Relaxed crystal structures

Ba5Ga4Se10 (Cmme), relaxed in r2SCAN:
{"group": "Cmme", "cell": {"a": 12.613, "b": 13.962, "c": 12.499}, "sites": [["Ba", "4a", 0.25, 0, 0], ["Ba", "4b", 0.25, 0, 0.5], ["Ba", "4g", 0, 0.25, 0.0849], ["Ba", "8n", 0.1463, 0.25, 0.7546], ["Ga", "8m", 0, 0.0004, 0.7284], ["Ga", "8n", 0.0967, 0.25, 0.3781], ["Se", "4e", 0.25, 0.25, 0], ["Se", "4f", 0.25, 0.25, 0.5], ["Se", "8m", 0, 0.0895, 0.892], ["Se", "8m", 0, 0.1099, 0.5887], ["Se", "16o", 0.1505, 0.109, 0.2662]]}
